Relaxed crystal structures

Y2TiSnO6 (P-6m2), relaxed in r2SCAN+rVV10:
{"group": "P-6m2", "cell": {"a": 3.597, "c": 12.111}, "sites": [["Y", "2g", 0, 0, 0.2379], ["Ti", "1c", "1/3", "2/3", 0], ["Sn", "1f", "2/3", "1/3", 0.5], ["O", "1a", 0, 0, 0], ["O", "1b", 0, 0, 0.5], ["O", "2h", "1/3", "2/3", 0.1581], ["O", "2i", "2/3", "1/3", 0.3191]]}

Y2TiSnO6 (P21/m), relaxed in r2SCAN+rVV10:
{"group": "P2_1/m", "cell": {"a": 20.312, "b": 3.689, "c": 11.32, "beta": 88.1}, "sites": [["Y", "2e", 0.059, 0.25, 0.2225], ["Y", "2e", 0.0696, 0.25, 0.552], ["Y", "2e", 0.1935, 0.75, 0.714], ["Y", "2e", 0.1811, 0.75, 0.0459], ["Y", "2e", 0.3125, 0.25, 0.2513], ["Y", "2e", 0.3191, 0.25, 0.9292], ["Ti", "2e", 0.0861, 0.25, 0.8759], ["Ti", "2e", 0.1667, 0.75, 0.372], ["Ti", "2e", 0.3416, 0.25, 0.6022], ["Sn", "2e", 0.4436, 0.75, 0.7649], ["Sn", "2e", 0.4294, 0.75, 0.4137], ["Sn", "2e", 0.4376, 0.75, 0.0893], ["O", "2e", 0.0031, 0.75, 0.604], ["O", "2e", 0.0016, 0.25, 0.8435], ["O", "2e", 0.1105, 0.25, 0.0365], ["O", "2e", 0.1407, 0.75, 0.5353], ["O", "2e", 0.1288, 0.25, 0.7231], ["O", "2e", 0.1243, 0.75, 0.2247], ["O", "2e", 0.1353, 0.25, 0.377], ["O", "2e", 0.1164, 0.75, 0.8767], ["O", "2e", 0.2463, 0.25, 0.0913], ["O", "2e", 0.2532, 0.75, 0.8819], ["O", "2e", 0.2571, 0.25, 0.6438], ["O", "2e", 0.2517, 0.75, 0.3313], ["O", "2e", 0.3693, 0.25, 0.4357], ["O", "2e", 0.3896, 0.75, 0.9227], ["O", "2e", 0.3853, 0.25, 0.7488], ["O", "2e", 0.3795, 0.75, 0.2554], ["O", "2e", 0.3823, 0.25, 0.0903], ["O", "2e", 0.37, 0.75, 0.5949]]}

Y2TiSnO6 (R-3), relaxed in r2SCAN+rVV10:
{"group": "R-3", "cell": {"a": 5.53, "c": 32.883}, "sites": [["Y", "6c", 0, 0, 0.3137], ["Y", "6c", 0, 0, 0.0717], ["Ti", "6c", 0, 0, 0.4077], ["Sn", "6c", 0, 0, 0.8033], ["O", "18f", 0.2948, 0.3719, 0.0349], ["O", "18f", 0.0024, 0.3761, 0.1008]]}

Y2TiSnO6 (Ima2), relaxed in r2SCAN+rVV10:
{"group": "Ima2", "cell": {"a": 7.353, "b": 10.326, "c": 6.863}, "sites": [["Y", "4a", 0, 0.5, 0], ["Y", "4b", 0.25, 0.7598, 0.228], ["Ti", "4a", 0, 0, -0.0081], ["Sn", "4b", 0.25, 0.2397, 0.3346], ["O", "4b", 0.25, 0.9219, -0.0152], ["O", "4b", 0.25, 0.6178, -0.0098], ["O", "8c", 0.0361, 0.1245, 0.1995], ["O", "8c", 0.0487, 0.1217, 0.7736]]}

Y2TiSnO6 (P21/m), relaxed in r2SCAN+rVV10:
{"group": "P2_1/m", "cell": {"a": 6.017, "b": 3.676, "c": 15.216, "beta": 123.69}, "sites": [["Y", "2e", 0.2616, 0.25, 0.0114], ["Y", "2e", 0.2957, 0.25, 0.2614], ["Ti", "2e", 0.2947, 0.25, 0.7758], ["Sn", "2e", 0.2584, 0.25, 0.505], ["O", "2e", 1.0142, 0.25, 0.0815], ["O", "2e", -0.0487, 0.25, 0.732], ["O", "2e", 0.4683, 0.25, 0.9237], ["O", "2e", 0.5801, 0.25, 0.2002], ["O", "2e", 0.4305, 0.25, 0.6848], ["O", "2e", 0.5077, 0.25, 0.4394]]}

Y2TiSnO6 (P21/m), relaxed in r2SCAN+rVV10:
{"group": "P2_1/m", "cell": {"a": 10.653, "b": 3.672, "c": 15.182, "beta": 110.22}, "sites": [["Y", "2e", 0.1391, 0.25, 0.9915], ["Y", "2e", 0.1221, 0.25, 0.2318], ["Y", "2e", 0.361, 0.75, 0.423], ["Y", "2e", 0.3609, 0.75, 0.6608], ["Ti", "2e", 0.1786, 0.25, 0.7535], ["Ti", "2e", 0.3447, 0.75, 0.1708], ["Sn", "2e", 0.1111, 0.25, 0.4748], ["Sn", "2e", 0.3808, 0.75, 0.9276], ["O", "2e", -0.0069, 0.25, 0.074], ["O", "2e", 0.0094, 0.25, 0.7476], ["O", "2e", 0.5001, 0.75, 0.5793], ["O", "2e", 0.5169, 0.75, 0.2434], ["O", "2e", 0.2646, 0.25, 0.8926], ["O", "2e", 0.2794, 0.25, 0.1487], ["O", "2e", 0.2241, 0.25, 0.3847], ["O", "2e", 0.2195, 0.25, 0.6429], ["O", "2e", 0.2536, 0.75, 0.2559], ["O", "2e", 0.2271, 0.75, 0.5135], ["O", "2e", 0.2464, 0.75, 0.7732], ["O", "2e", 0.2871, 0.75, 0.0326]]}

Y2TiSnO6 (P21/m), relaxed in r2SCAN+rVV10:
{"group": "P2_1/m", "cell": {"a": 6.011, "b": 3.684, "c": 54.534, "beta": 112.36}, "sites": [["Y", "2e", -0.1864, 0.25, 0.718], ["Y", "2e", 0.4479, 0.25, 0.9078], ["Y", "2e", 0.0816, 0.25, 0.0977], ["Y", "2e", 0.7153, 0.25, 0.2876], ["Y", "2e", 0.3498, 0.25, 0.7812], ["Y", "2e", -0.0165, 0.25, 0.9711], ["Y", "2e", 0.6172, 0.25, 0.161], ["Y", "2e", 0.2472, 0.25, 0.3503], ["Ti", "2e", 0.2462, 0.25, 0.659], ["Ti", "2e", -0.1174, 0.25, 0.8493], ["Ti", "2e", 0.5163, 0.25, 0.0392], ["Ti", "2e", 0.1501, 0.25, 0.229], ["Sn", "2e", 0.3314, -0.25, 0.409], ["Sn", "2e", 0.4452, 0.25, 0.4707], ["Sn", "2e", 0.0577, 0.25, 0.5306], ["Sn", "2e", 0.1643, -0.25, 0.589], ["O", "2e", 0.9207, 0.25, 0.7652], ["O", "2e", 0.8547, 0.25, 0.9259], ["O", "2e", 0.1882, 0.25, 0.145], ["O", "2e", 0.121, 0.25, 0.3052], ["O", "2e", 0.9035, 0.25, 0.6362], ["O", "2e", 1.1228, 0.25, 0.8377], ["O", "2e", 1.1759, 0.25, 0.0165], ["O", "2e", -0.1904, 0.25, 0.2064], ["O", "2e", 0.4067, 0.25, 0.6961], ["O", "2e", 0.0421, 0.25, 0.8864], ["O", "2e", 0.6758, 0.25, 0.0762], ["O", "2e", 0.3106, 0.25, 0.266], ["O", "2e", 0.2212, 0.25, 0.736], ["O", "2e", 0.5545, 0.25, 0.9551], ["O", "2e", 0.4884, 0.25, 0.1158], ["O", "2e", 0.8241, 0.25, 0.335], ["O", "2e", 0.4916, 0.25, 0.6481], ["O", "2e", 0.5421, 0.25, 0.8267], ["O", "2e", 0.7566, 0.25, 0.0276], ["O", "2e", 0.3898, 0.25, 0.2174], ["O", "2e", 0.44, 0.25, 0.3952], ["O", "2e", 0.0453, 0.25, 0.4545], ["O", "2e", 0.6557, 0.25, 0.5143], ["O", "2e", 0.2652, 0.25, 0.574]]}

Y2TiSnO6 (P21/m), relaxed in r2SCAN+rVV10:
{"group": "P2_1/m", "cell": {"a": 20.708, "b": 3.687, "c": 11.339, "beta": 77.37}, "sites": [["Y", "2e", 0.0592, 0.25, 0.2029], ["Y", "2e", 0.07, 0.25, 0.5283], ["Y", "2e", 0.1944, 0.75, 0.6481], ["Y", "2e", 0.1814, 0.75, 0.9843], ["Y", "2e", 0.3138, 0.25, 0.1444], ["Y", "2e", 0.3199, 0.25, 0.8221], ["Ti", "2e", 0.0863, 0.25, 0.8465], ["Ti", "2e", 0.1676, 0.75, 0.3152], ["Ti", "2e", 0.3436, 0.25, 0.4857], ["Sn", "2e", 0.4439, 0.75, 0.6156], ["Sn", "2e", 0.4316, 0.75, 0.2656], ["Sn", "2e", 0.4401, 0.75, 0.9401], ["O", "2e", 0.003, 0.75, 0.6027], ["O", "2e", 0.0015, 0.25, 0.8423], ["O", "2e", 0.1105, 0.25, 0.9989], ["O", "2e", 0.1415, 0.75, 0.4872], ["O", "2e", 0.1295, 0.25, 0.6791], ["O", "2e", 0.125, 0.75, 0.1826], ["O", "2e", 0.136, 0.25, 0.3309], ["O", "2e", 0.1165, 0.75, 0.837], ["O", "2e", 0.2469, 0.25, 0.0082], ["O", "2e", 0.2535, 0.75, 0.7962], ["O", "2e", 0.2586, 0.25, 0.555], ["O", "2e", 0.253, 0.75, 0.2455], ["O", "2e", 0.3709, 0.25, 0.3102], ["O", "2e", 0.3898, 0.75, 0.7913], ["O", "2e", 0.3863, 0.25, 0.6193], ["O", "2e", 0.3816, 0.75, 0.126], ["O", "2e", 0.3837, 0.25, 0.9607], ["O", "2e", 0.3731, 0.75, 0.4704]]}

Y2TiSnO6 (P21/m), relaxed in r2SCAN+rVV10:
{"group": "P2_1/m", "cell": {"a": 5.366, "b": 3.671, "c": 15.15, "beta": 81.88}, "sites": [["Y", "2e", 0.2695, 0.25, 0.9504], ["Y", "2e", 0.2191, 0.25, 0.1853], ["Ti", "2e", 0.3638, 0.25, 0.7056], ["Sn", "2e", 0.2862, 0.25, 0.4484], ["O", "2e", -0.0193, 0.25, 0.0806], ["O", "2e", 0.0363, 0.25, 0.7441], ["O", "2e", 0.5227, 0.25, 0.8031], ["O", "2e", 0.4801, 0.25, 0.0658], ["O", "2e", 0.5203, 0.25, 0.3166], ["O", "2e", 0.4831, 0.25, 0.5659]]}

Y2TiSnO6 (P21/m), relaxed in r2SCAN+rVV10:
{"group": "P2_1/m", "cell": {"a": 6.015, "b": 3.681, "c": 25.263, "beta": 92.95}, "sites": [["Y", "2e", 0.0709, 0.25, 0.4422], ["Y", "2e", 0.129, 0.25, 0.8207], ["Y", "2e", 0.7255, 0.25, 0.3159], ["Y", "2e", 0.7863, 0.25, 0.6954], ["Ti", "2e", 0.3364, 0.25, 0.1978], ["Ti", "2e", 0.3979, 0.25, 0.5783], ["Sn", "2e", 0.535, 0.25, 0.9418], ["Sn", "2e", 0.9638, 0.25, 0.062], ["O", "2e", 0.0624, 0.25, 0.1523], ["O", "2e", 0.0788, 0.25, 0.3518], ["O", "2e", 0.1258, 0.25, 0.5331], ["O", "2e", 0.1387, 0.25, 0.7306], ["O", "2e", 0.186, 0.25, 0.9104], ["O", "2e", 0.3848, 0.25, 0.2721], ["O", "2e", 0.4469, 0.25, 0.6523], ["O", "2e", 0.6146, 0.25, 0.1763], ["O", "2e", 0.6121, 0.25, 0.0283], ["O", "2e", 0.6727, 0.25, 0.5549], ["O", "2e", 0.6903, 0.25, 0.4102], ["O", "2e", 0.7522, 0.25, 0.7902]]}
